Relaxed structures from a DFT study of these cases:
- an O vacancy with added 2 H near the interface of amorphous HfO2 on amorphous In3GaZn2O8
- an O vacancy near the interface of amorphous HfO2 on amorphous In3GaZn2O8

They can include metastable forms and reference structures, such as a clean host or a free molecule. Learned potentials proposed many of the starting structures, and made any amorphous part.

A periodic cell (Ga10H2Hf40In30O159Zn20, charge +4), relaxed in r2SCAN:
261
Lattice="11 0 0 0 11 0 0 0 26.6804" pbc="T T T"
O 4.394 5.731 0.348
In 1.731 9.233 0.263
O 5.094 10.984 0.498
Ga 0.84 4.066 0.733
O 3.481 8.25 0.736
In 9.639 1.813 0.93
O 10.511 5.374 0.91
Zn 5.066 1.846 1.062
O 0.423 7.762 1.138
O 7.012 5.287 1.419
Zn 6.914 7.372 1.421
O 7.418 9.646 1.487
O 8.863 7.329 1.605
In 9.616 9.38 1.778
In 1.891 0.93 1.95
O 0.599 2.593 1.912
O 1.958 5.054 1.944
In 4.862 9.497 1.948
O 0.7 10.196 1.898
In 3.651 6.51 2.106
Zn 7.217 0.411 2.256
In 8.887 5.231 2.316
O 9.244 0.393 2.449
O 3.579 2.126 2.41
Zn 5.884 4.112 2.401
Ga 0.734 6.425 2.411
O 6.422 2.267 2.459
O 9.159 3.176 2.752
O 5.39 7.603 2.756
O 3.124 10.395 2.941
Zn 3.01 3.782 3.208
O 2.105 7.294 3.358
O 4.586 5.01 3.473
O 5.756 10.704 3.534
O 10.512 5.868 3.666
In 1.533 9.225 3.679
Zn 4.215 0.855 3.839
Zn 7.729 2.441 3.887
O 10.274 9.069 3.898
In 10.984 3.347 3.959
O 7.906 5.595 4.231
O 0.689 1.249 4.283
In 9.941 0.111 4.469
In 5.781 6.561 4.61
In 9.238 7.352 4.609
O 1.842 3.923 4.712
O 7.989 0.672 4.836
O 7.29 8.06 4.889
In 6.592 9.898 5.259
O 3.539 1.302 5.547
O 6.992 3.092 5.6
O 9.752 3.595 5.647
O 3.861 6.964 5.682
Ga 8.069 4.614 5.822
O 1.842 9.426 5.769
In 2.59 5.314 6.024
In 1.565 0.966 6.198
O 6.336 5.51 6.327
O 9.937 7.788 6.537
Ga 3.325 8.507 6.519
O 4.777 9.692 6.503
O 10.601 10.995 6.522
Zn 5.412 3.594 6.747
In 7.612 1.399 6.774
Zn 0.245 9.139 6.927
Ga 4.323 0.443 6.984
O 7.46 10.33 7.108
O 0.961 5.481 7.297
O 3.729 4.253 7.373
O 5.628 1.603 7.488
In 10.667 3.88 7.561
O 8.798 5.155 7.557
O 0.808 2.138 7.916
Ga 9.206 6.933 7.933
O 2.78 0.303 7.97
O 8.907 2.225 8.119
Zn 6.199 6.138 8.071
O 2.685 8.066 8.211
In 10.279 0.611 8.542
O 6.149 4.032 8.667
O 7.574 7.448 8.693
Zn 1.428 6.632 8.759
In 7.03 9.464 8.918
O 0.374 9.722 8.889
Zn 2.16 1.925 9.317
In 8.095 3.842 9.307
O 10.51 7.06 9.313
In 4.141 4.504 9.422
Zn 5.754 1.946 9.474
In 2.437 9.815 9.482
O 8.935 10.103 9.587
O 5.265 6.389 9.75
O 10.122 4.272 9.811
O 6.334 0.147 9.932
O 3.96 2.481 9.895
O 2.552 5.725 10.149
Ga 10.235 8.846 10.179
O 4.336 9.365 10.328
O 10.129 1.294 10.545
O 7.309 2.508 10.742
O 2.209 0.461 10.76
Ga 9.777 5.925 10.805
In 3.736 7.418 10.77
In 8.175 0.601 10.972
O 7.944 5.234 11.036
O 1.859 8.3 11.033
O 1.586 3.009 11.129
In 6.89 7 11.11
O 9.097 7.63 11.251
O 6.834 9.029 11.294
Ga 5.433 10.303 11.474
In 10.567 3.059 11.628
Zn 0.571 0.327 11.686
In 3.447 1.932 11.932
O 10.638 9.628 11.911
In 1.983 4.855 12.021
O 3.95 4.096 12.118
Zn 7.173 3.697 12.225
O 10.838 5.317 12.193
O 5.372 1.038 12.328
O 5.024 6.852 12.46
In 1.12 8.41 12.934
O 7.996 10.933 12.937
O 8.885 3.127 13.048
In 8.868 8.881 12.965
O 10.904 1.415 13.091
Ga 4.787 5.195 13.283
O 2.111 6.495 13.469
O 5.05 9.88 13.478
O 2.581 1.018 13.624
H 9.039 3.833 13.701
O 6.328 4.329 13.771
O 7.488 7.633 13.821
O 1.108 3.908 13.941
O 10.451 7.628 13.928
Zn 5.657 8.102 13.897
Zn 9.255 1.305 14.1
Hf 6.221 0.464 14.222
Hf 0.125 5.736 14.296
Zn 3.323 10.396 14.357
Hf 1.118 2.028 14.678
O 2.178 8.812 14.714
O 4.149 5.308 15.027
O 5.161 1.981 15.104
O 9.373 5.206 15.12
O 7.984 0.541 15.333
Zn 7.948 6.637 15.363
Hf 3.03 7.002 15.398
O 10.288 2.363 15.534
O 4.804 7.995 15.638
O 0.413 10.922 15.553
Hf 5.715 3.946 15.785
H 10.569 0.104 16.004
O 1.251 6.077 15.973
O 5.731 10.717 16.09
O 2.393 2.361 16.228
O 3.062 10.726 16.308
O 7.415 2.877 16.384
O 6.723 5.535 16.426
Hf 9.247 3.739 16.555
Hf 1.446 9.67 16.834
Hf 4.292 1.219 16.859
O 7.671 7.949 16.936
Hf 5.804 8.926 17.163
Hf 7.777 0.939 17.287
O 4.552 3.435 17.342
O 2.542 7.855 17.338
O 10.794 8.213 17.4
O 0.158 4.171 17.556
O 9.504 10.742 17.626
Hf 2.046 3.323 17.919
Hf 0.853 6.529 17.953
O 8.752 4.873 18.118
O 9.214 2.169 18.202
O 5.929 1.289 18.256
Hf 9.028 8.821 18.307
Hf 7.078 6.065 18.366
O 5.355 7.411 18.448
O 7.227 10.056 18.43
O 4.519 9.9 18.509
O 1.297 10.655 18.536
O 3.345 1.854 18.682
O 2.259 5.164 18.801
O 0.866 2.157 19.087
Hf 10.471 0.59 19.265
O 6.041 4.775 19.31
Hf 5.232 3 19.46
Hf 10.114 3.737 19.462
O 8.367 7.254 19.486
Hf 3.72 8.163 19.491
O 10.732 5.879 19.576
O 1.551 7.678 19.727
O 10.05 9.5 19.946
Hf 5.92 10.731 20.015
Hf 2.507 0.679 20.143
O 6.833 2.387 20.469
O 4.524 1.034 20.725
O 9.818 1.982 20.685
O 8.695 4.532 20.662
O 3.666 6.575 20.74
Hf 1.581 5.744 20.774
O 2.717 9.711 20.76
O 5.094 9.053 20.911
O 0.617 0.197 21.024
O 0.508 3.982 21.058
O 4.309 3.697 21.154
Hf 9.306 6.364 21.173
Hf 0.701 9.081 21.221
O 7.377 10.629 21.32
O 2.293 1.933 21.737
O 0.144 6.977 21.895
Hf 7.525 3.444 21.956
Hf 0.292 2.122 22.129
O 8.032 7.615 22.093
Hf 4.458 5.482 22.299
O 6.462 5.175 22.381
O 2.293 5.615 22.627
Hf 3.913 9.129 22.636
Hf 4.165 2.145 22.672
Hf 8.209 9.529 22.666
O 1.971 8.562 22.835
O 10.229 9.392 22.777
O 4.211 0.027 23.113
O 8.914 5.373 23.055
O 6.223 2.34 23.213
O 8.949 2.603 23.238
O 4.835 7.37 23.293
O 0.605 0.661 23.723
O 4.072 4.025 23.659
O 0.47 3.248 23.824
Hf 7.292 6.579 23.815
Hf 1.373 6.877 23.892
O 8.636 10.918 24.233
O 7.291 8.64 24.272
Hf 9.749 4.202 24.539
O 3.223 1.814 24.559
Hf 7.545 1.69 24.661
Hf 10.512 10.237 24.7
O 6.148 0.183 24.906
O 10.953 5.895 24.927
O 3.756 9.185 24.86
O 5.774 5.779 24.985
O 2.821 6.302 25.105
O 0.591 8.49 25.248
Hf 4.143 0.108 25.263
Hf 1.196 1.879 25.273
O 8.058 3.5 25.452
O 8.429 6.237 25.489
Hf 3.872 4.307 25.63
Hf 4.52 7.37 25.605
Hf 7.285 9.889 26.084
O 10.865 0.544 26.201
O 10.611 3.107 26.192
O 9.293 9.137 26.22
O 2.189 3.477 26.299
Zn 6.78 4.664 26.293
O 5.31 3.138 26.359
Hf 10.04 7.098 26.37
O 2.403 0.29 26.512
O 7.944 0.95 26.622
O 6.057 8.281 26.569

A periodic cell (Ga10H2Hf40In30O159Zn20, charge +4), relaxed in r2SCAN:
261
Lattice="11 0 0 0 11 0 0 0 26.6804" pbc="T T T"
O 4.408 5.744 0.336
In 1.744 9.25 0.277
O 5.107 10.984 0.506
Ga 0.855 4.068 0.728
O 3.504 8.268 0.73
In 9.652 1.816 0.931
O 10.52 5.374 0.889
Zn 5.074 1.845 1.087
O 0.441 7.764 1.129
O 7.025 5.293 1.409
Zn 6.929 7.382 1.42
O 7.433 9.66 1.49
O 8.88 7.341 1.598
In 9.644 9.385 1.782
O 0.613 2.598 1.905
O 1.97 5.057 1.939
O 0.729 10.192 1.922
In 1.901 0.936 2.007
In 4.867 9.519 1.979
In 3.664 6.515 2.091
Zn 7.234 0.395 2.329
In 8.904 5.239 2.303
O 9.266 0.396 2.449
Zn 5.91 4.118 2.414
Ga 0.756 6.435 2.409
O 3.598 2.125 2.457
O 6.454 2.272 2.451
O 9.18 3.184 2.739
O 5.397 7.615 2.742
O 3.137 10.395 2.99
Zn 3.031 3.797 3.237
O 2.131 7.298 3.351
O 4.599 5.028 3.459
O 5.769 10.705 3.578
O 10.526 5.881 3.651
In 1.56 9.217 3.738
Zn 4.225 0.852 3.907
Zn 7.757 2.462 3.883
O 10.3 9.083 3.906
In 0.003 3.371 3.957
O 7.916 5.621 4.201
O 0.73 1.264 4.279
In 9.969 0.134 4.468
In 5.765 6.603 4.602
In 9.234 7.366 4.587
O 1.848 3.963 4.727
O 8.009 0.684 4.834
O 7.289 8.092 4.87
In 6.618 9.92 5.329
O 3.561 1.281 5.618
O 7 3.115 5.577
O 9.767 3.633 5.63
Ga 8.063 4.647 5.8
O 3.861 6.989 5.751
O 1.847 9.347 5.841
In 2.572 5.35 6.068
In 1.575 1.024 6.232
O 6.324 5.536 6.276
O 10.616 0.032 6.512
O 9.902 7.802 6.513
O 4.806 9.706 6.544
Ga 3.359 8.524 6.625
Zn 5.414 3.613 6.732
In 7.623 1.442 6.765
Zn 0.189 9.16 6.907
Ga 4.333 0.432 7.097
O 7.525 10.384 7.17
O 3.711 4.222 7.35
O 0.986 5.56 7.383
O 5.646 1.645 7.496
O 8.774 5.177 7.521
In 10.662 3.947 7.558
O 0.794 2.192 7.905
Ga 9.128 6.97 7.905
O 2.733 0.28 7.991
Zn 6.197 6.19 8.025
O 8.94 2.26 8.09
O 2.846 8.114 8.403
In 10.228 0.611 8.55
O 6.156 4.178 8.596
O 7.529 7.506 8.67
Zn 1.357 6.721 8.896
O 0.295 9.743 8.858
In 6.995 9.547 8.991
Zn 2.115 1.988 9.314
In 8.037 3.812 9.266
O 10.377 7.039 9.286
In 4.179 4.498 9.381
Zn 5.628 1.686 9.503
In 2.355 9.854 9.556
O 5.37 10.76 9.618
O 5.239 6.427 9.715
O 10.069 4.289 9.776
O 8.857 10.216 9.773
O 3.926 2.509 9.883
O 2.577 5.705 10.168
Ga 10.358 8.832 10.282
O 10.288 1.291 10.54
O 7.162 2.33 10.537
O 2.173 0.542 10.732
In 3.701 7.391 10.693
Ga 9.743 5.947 10.793
O 1.285 8.086 10.768
O 7.929 5.186 11.04
In 6.887 6.971 11.093
O 6.507 8.956 11.063
In 8.37 0.751 11.227
O 1.561 3.041 11.158
O 9.08 7.677 11.297
O 3.566 9.299 11.359
In 10.525 3.106 11.541
Ga 5.197 10.22 11.468
Zn 0.63 0.435 11.816
In 3.448 1.929 11.93
In 2.005 4.858 12.028
O 10.672 9.748 12.041
O 3.95 4.035 12.143
Zn 7.269 3.587 12.189
O 10.778 5.29 12.21
O 5.368 0.96 12.28
O 5.059 6.772 12.438
O 8.791 2.528 12.642
In 1.233 8.44 12.822
O 7.894 10.695 12.93
In 8.963 8.858 13.066
Ga 4.863 5.122 13.243
O 0.131 1.558 13.292
O 2.14 6.511 13.417
O 2.652 0.871 13.592
O 5.184 9.822 13.559
H 0.615 3.252 13.679
O 6.397 4.244 13.73
O 7.532 7.556 13.776
O 10.553 7.689 13.932
Zn 5.695 8.006 13.864
O 1.197 3.978 13.975
Hf 6.288 0.416 14.173
Zn 9.352 1.501 14.204
Hf 0.094 5.811 14.279
Zn 3.458 10.248 14.303
O 2.226 8.772 14.697
Hf 1.279 1.375 15.008
O 4.206 5.267 14.988
O 5.199 1.955 15.083
O 9.433 5.26 15.203
O 8.058 0.545 15.302
Hf 3.068 6.935 15.346
Zn 7.939 6.6 15.354
O 10.506 2.323 15.647
O 4.822 7.966 15.622
O 0.241 10.627 15.611
Hf 5.782 3.904 15.736
O 1.278 6.073 15.942
O 5.735 10.712 16.084
H 10.407 10.767 16.126
O 2.445 2.496 16.186
O 2.832 10.944 16.153
O 7.508 2.868 16.33
O 6.718 5.522 16.424
Hf 9.347 3.719 16.532
Hf 4.337 1.227 16.834
O 7.703 7.935 16.908
Hf 1.494 9.526 16.883
Hf 5.831 8.899 17.135
Hf 7.805 0.934 17.259
O 4.659 3.372 17.322
O 2.589 7.806 17.323
O 10.835 8.188 17.408
O 0.195 4.217 17.59
O 9.509 10.716 17.605
Hf 2.065 3.327 17.921
Hf 0.864 6.457 17.946
O 8.761 4.815 18.101
O 5.968 1.266 18.248
O 9.24 2.14 18.202
Hf 9.037 8.791 18.303
Hf 7.099 6.028 18.355
O 5.393 7.41 18.445
O 4.481 9.896 18.425
O 7.24 10.021 18.417
O 1.318 10.601 18.517
O 3.363 1.846 18.652
O 2.305 5.161 18.792
O 0.881 2.118 19.036
Hf 10.485 0.572 19.256
O 6.046 4.77 19.317
Hf 5.263 2.982 19.457
Hf 10.113 3.72 19.469
O 8.387 7.226 19.469
Hf 3.746 8.141 19.48
O 10.743 5.866 19.579
O 1.572 7.658 19.709
O 10.061 9.488 19.933
Hf 5.943 10.713 19.988
Hf 2.533 0.661 20.119
O 6.865 2.389 20.462
O 4.548 1.02 20.696
O 9.851 1.962 20.68
O 8.711 4.525 20.663
O 3.685 6.561 20.735
O 2.74 9.696 20.743
Hf 1.601 5.738 20.777
O 5.108 9.047 20.87
O 0.644 0.181 21.001
O 0.546 3.959 21.03
O 4.335 3.685 21.151
Hf 9.322 6.359 21.179
Hf 0.723 9.069 21.208
O 7.387 10.627 21.298
O 2.318 1.914 21.713
O 0.166 6.971 21.886
Hf 7.532 3.448 21.964
Hf 0.323 2.107 22.128
O 8.048 7.619 22.078
Hf 4.476 5.474 22.302
O 6.479 5.179 22.379
O 2.308 5.613 22.625
Hf 3.934 9.127 22.626
Hf 4.185 2.135 22.667
Hf 8.231 9.534 22.652
O 1.993 8.561 22.822
O 10.252 9.387 22.762
O 4.241 0.022 23.1
O 8.93 5.377 23.05
O 6.236 2.334 23.205
O 8.964 2.608 23.229
O 4.862 7.375 23.275
O 0.628 0.657 23.718
O 4.087 4.014 23.655
O 0.489 3.241 23.813
Hf 7.305 6.591 23.814
Hf 1.392 6.883 23.895
O 8.66 10.926 24.209
O 7.317 8.652 24.256
O 3.236 1.8 24.547
Hf 9.77 4.199 24.534
Hf 7.567 1.687 24.658
Hf 10.529 10.234 24.695
O 3.775 9.187 24.845
O 6.165 0.187 24.91
O 10.968 5.898 24.916
O 5.786 5.78 24.974
O 2.843 6.307 25.093
O 0.613 8.493 25.244
Hf 4.16 0.106 25.27
Hf 1.218 1.87 25.279
O 8.068 3.509 25.435
O 8.443 6.251 25.48
Hf 3.889 4.312 25.628
Hf 4.539 7.38 25.607
Hf 7.305 9.899 26.093
O 10.887 0.533 26.197
O 10.626 3.1 26.182
O 9.311 9.145 26.215
O 2.201 3.484 26.284
Zn 6.788 4.661 26.29
O 5.31 3.138 26.373
Hf 10.056 7.102 26.365
O 2.425 0.303 26.524
O 7.979 0.953 26.599
O 6.091 8.277 26.55

A periodic cell (Ga10H2Hf40In30O159Zn20, charge +3, net moment 1 μB), relaxed in r2SCAN:
261
Lattice="11 0 0 0 11 0 0 0 26.6804" pbc="T T T"
O 4.419 5.745 0.34
In 1.762 9.255 0.284
O 5.127 10.986 0.503
Ga 0.866 4.076 0.736
O 3.518 8.267 0.732
In 9.664 1.823 0.939
O 10.529 5.375 0.883
Zn 5.093 1.847 1.094
O 0.461 7.762 1.131
O 7.042 5.295 1.408
Zn 6.945 7.381 1.418
O 7.447 9.666 1.491
O 8.896 7.345 1.585
In 9.658 9.385 1.789
O 0.624 2.603 1.901
O 1.985 5.064 1.94
O 0.743 10.194 1.918
In 1.907 0.943 2.028
In 4.885 9.521 1.978
In 3.682 6.515 2.102
Zn 7.259 0.396 2.349
In 8.922 5.249 2.308
O 9.287 0.396 2.445
O 6.475 2.274 2.445
Zn 5.934 4.12 2.425
Ga 0.777 6.442 2.419
O 3.614 2.131 2.453
O 9.199 3.192 2.731
O 5.418 7.617 2.734
O 3.156 10.398 2.98
Zn 3.052 3.8 3.248
O 2.151 7.304 3.356
O 4.62 5.03 3.458
O 5.784 10.708 3.569
O 10.545 5.885 3.653
In 1.576 9.225 3.738
Zn 4.247 0.857 3.899
Zn 7.78 2.477 3.877
O 10.316 9.079 3.901
In 0.018 3.372 3.965
O 7.936 5.626 4.2
O 0.754 1.262 4.265
In 9.989 0.129 4.47
In 5.79 6.611 4.601
In 9.259 7.37 4.607
O 1.86 3.975 4.725
O 8.03 0.698 4.817
O 7.314 8.1 4.86
In 6.641 9.928 5.318
O 3.587 1.279 5.61
O 7.02 3.132 5.564
O 9.788 3.644 5.641
O 3.888 6.997 5.724
Ga 8.093 4.657 5.805
O 1.878 9.374 5.832
In 2.57 5.377 6.061
In 1.603 1.014 6.223
O 6.359 5.552 6.278
O 10.649 0.02 6.507
O 9.932 7.812 6.532
Ga 3.387 8.528 6.606
O 4.844 9.706 6.557
In 7.646 1.458 6.75
Zn 5.436 3.631 6.702
Zn 0.244 9.153 6.929
Ga 4.358 0.435 7.09
O 7.557 10.396 7.147
O 3.728 4.225 7.307
O 0.997 5.572 7.4
O 5.665 1.663 7.471
O 8.802 5.18 7.539
In 10.688 3.947 7.578
O 0.822 2.187 7.902
Ga 9.162 6.966 7.916
O 2.764 0.278 7.996
Zn 6.197 6.21 8.02
O 8.952 2.274 8.089
O 2.845 8.106 8.354
In 10.257 0.627 8.519
O 6.171 4.198 8.593
O 7.549 7.509 8.676
Zn 1.396 6.72 8.922
In 6.974 9.546 8.94
O 0.319 9.735 8.894
Zn 2.145 1.966 9.31
In 8.058 3.828 9.278
In 4.185 4.518 9.329
O 10.401 7.067 9.323
Zn 5.657 1.733 9.459
In 2.412 9.816 9.556
O 5.42 10.8 9.601
O 5.22 6.482 9.701
O 8.84 10.209 9.724
O 10.092 4.275 9.821
O 3.95 2.529 9.874
O 2.595 5.626 10.167
Ga 10.205 8.855 10.198
O 10.265 1.291 10.511
O 7.16 2.362 10.545
O 2.228 0.517 10.729
Ga 9.75 5.918 10.819
In 3.669 7.365 10.773
O 1.526 7.993 10.784
In 6.873 6.99 11.031
O 7.917 5.184 11.055
O 6.596 9.014 11.108
In 8.334 0.761 11.162
O 1.58 2.984 11.19
O 9.022 7.633 11.284
O 3.668 9.331 11.361
Ga 5.255 10.255 11.441
In 10.563 3.061 11.627
Zn 0.615 0.317 11.659
In 3.517 1.933 11.896
O 10.675 9.621 11.923
In 2.008 4.817 12.038
Zn 7.304 3.611 12.22
O 3.95 4.032 12.223
O 10.812 5.295 12.227
O 5.439 0.967 12.285
O 5.083 6.793 12.456
O 8.813 2.548 12.698
In 1.229 8.372 12.8
O 7.99 10.735 12.941
In 8.977 8.804 13.041
O 0.022 1.264 13.185
Ga 4.878 5.152 13.273
O 2.174 6.481 13.456
O 2.711 1.061 13.643
O 5.16 9.897 13.674
O 6.392 4.236 13.764
O 7.516 7.638 13.862
O 10.572 7.634 13.921
Zn 5.676 8.07 13.858
Zn 9.307 1.047 13.991
O 1.125 3.882 13.965
Hf 6.291 0.446 14.214
Hf 0.157 5.733 14.31
Zn 3.372 10.366 14.318
H 9.944 3.095 14.497
Hf 1.248 1.984 14.641
O 2.189 8.82 14.67
O 4.248 5.329 15.041
O 5.16 1.956 15.104
O 8.088 0.46 15.33
O 10.17 2.6 15.306
O 9.462 5.316 15.256
Zn 7.983 6.652 15.376
Hf 3.067 7.007 15.37
O 4.841 7.993 15.648
O 0.449 0.118 15.712
Hf 5.721 3.895 15.748
O 1.332 6.053 15.978
H 10.576 0.186 16.145
O 2.427 2.363 16.248
O 5.871 10.795 16.198
O 3.12 10.72 16.293
O 7.374 2.769 16.389
O 6.954 5.349 16.45
Hf 9.046 3.859 16.641
Hf 1.498 9.687 16.828
Hf 4.34 1.22 16.892
O 7.657 7.91 16.968
Hf 5.811 8.942 17.163
Hf 7.771 0.873 17.267
O 4.611 3.417 17.349
O 2.564 7.876 17.325
O 10.812 8.208 17.387
O 0.136 4.159 17.549
O 9.518 10.714 17.637
Hf 2.03 3.326 17.917
Hf 0.887 6.535 17.942
O 9.258 2.166 18.115
O 5.951 1.277 18.324
O 8.742 4.858 18.266
Hf 9.05 8.796 18.322
Hf 7.056 6.094 18.385
O 5.362 7.408 18.443
O 4.532 9.903 18.511
O 7.253 10.018 18.465
O 1.337 10.63 18.546
O 3.36 1.875 18.699
O 2.281 5.16 18.791
O 0.88 2.135 19.076
Hf 10.497 0.572 19.261
O 6.029 4.806 19.332
Hf 5.249 3.009 19.479
Hf 10.152 3.713 19.469
O 8.373 7.233 19.5
Hf 3.731 8.17 19.504
O 10.766 5.878 19.574
O 1.582 7.678 19.723
O 10.072 9.478 19.949
Hf 5.943 10.732 20.028
Hf 2.534 0.686 20.156
O 6.859 2.436 20.485
O 4.548 1.039 20.738
O 9.841 1.955 20.659
O 8.775 4.501 20.726
O 3.689 6.571 20.736
Hf 1.609 5.736 20.771
O 2.744 9.714 20.769
O 5.115 9.05 20.914
O 0.637 0.187 21.021
O 0.557 3.96 21.045
O 4.317 3.703 21.167
Hf 9.337 6.354 21.186
Hf 0.729 9.076 21.23
O 7.402 10.646 21.328
O 2.308 1.922 21.751
O 0.174 6.973 21.892
Hf 7.541 3.469 21.987
Hf 0.301 2.11 22.144
O 8.069 7.619 22.093
Hf 4.479 5.493 22.312
O 6.484 5.198 22.38
O 2.315 5.619 22.625
Hf 4.188 2.151 22.685
Hf 3.939 9.139 22.651
Hf 8.245 9.535 22.664
O 1.999 8.565 22.836
O 10.267 9.389 22.777
O 4.24 0.036 23.12
O 8.934 5.387 23.074
O 6.244 2.345 23.221
O 8.996 2.603 23.226
O 4.858 7.381 23.293
O 0.632 0.666 23.727
O 4.099 4.032 23.666
O 0.506 3.25 23.819
Hf 7.319 6.599 23.829
Hf 1.401 6.883 23.901
O 8.676 10.929 24.212
O 7.323 8.66 24.262
Hf 9.788 4.202 24.541
O 3.251 1.82 24.564
Hf 7.583 1.686 24.66
Hf 10.541 10.237 24.711
O 6.18 0.191 24.908
O 10.977 5.901 24.919
O 3.786 9.196 24.861
O 5.798 5.785 24.982
O 2.851 6.31 25.099
Hf 4.173 0.118 25.281
Hf 1.229 1.874 25.29
O 0.626 8.497 25.251
O 8.074 3.517 25.42
O 8.45 6.266 25.494
Hf 3.9 4.313 25.638
Hf 4.548 7.382 25.617
Hf 7.314 9.906 26.101
O 10.899 0.537 26.205
O 10.634 3.101 26.182
O 9.322 9.152 26.215
O 2.206 3.495 26.287
Zn 6.799 4.659 26.295
O 5.323 3.136 26.372
Hf 10.07 7.108 26.372
O 2.436 0.31 26.524
O 7.993 0.962 26.595
O 6.103 8.281 26.551
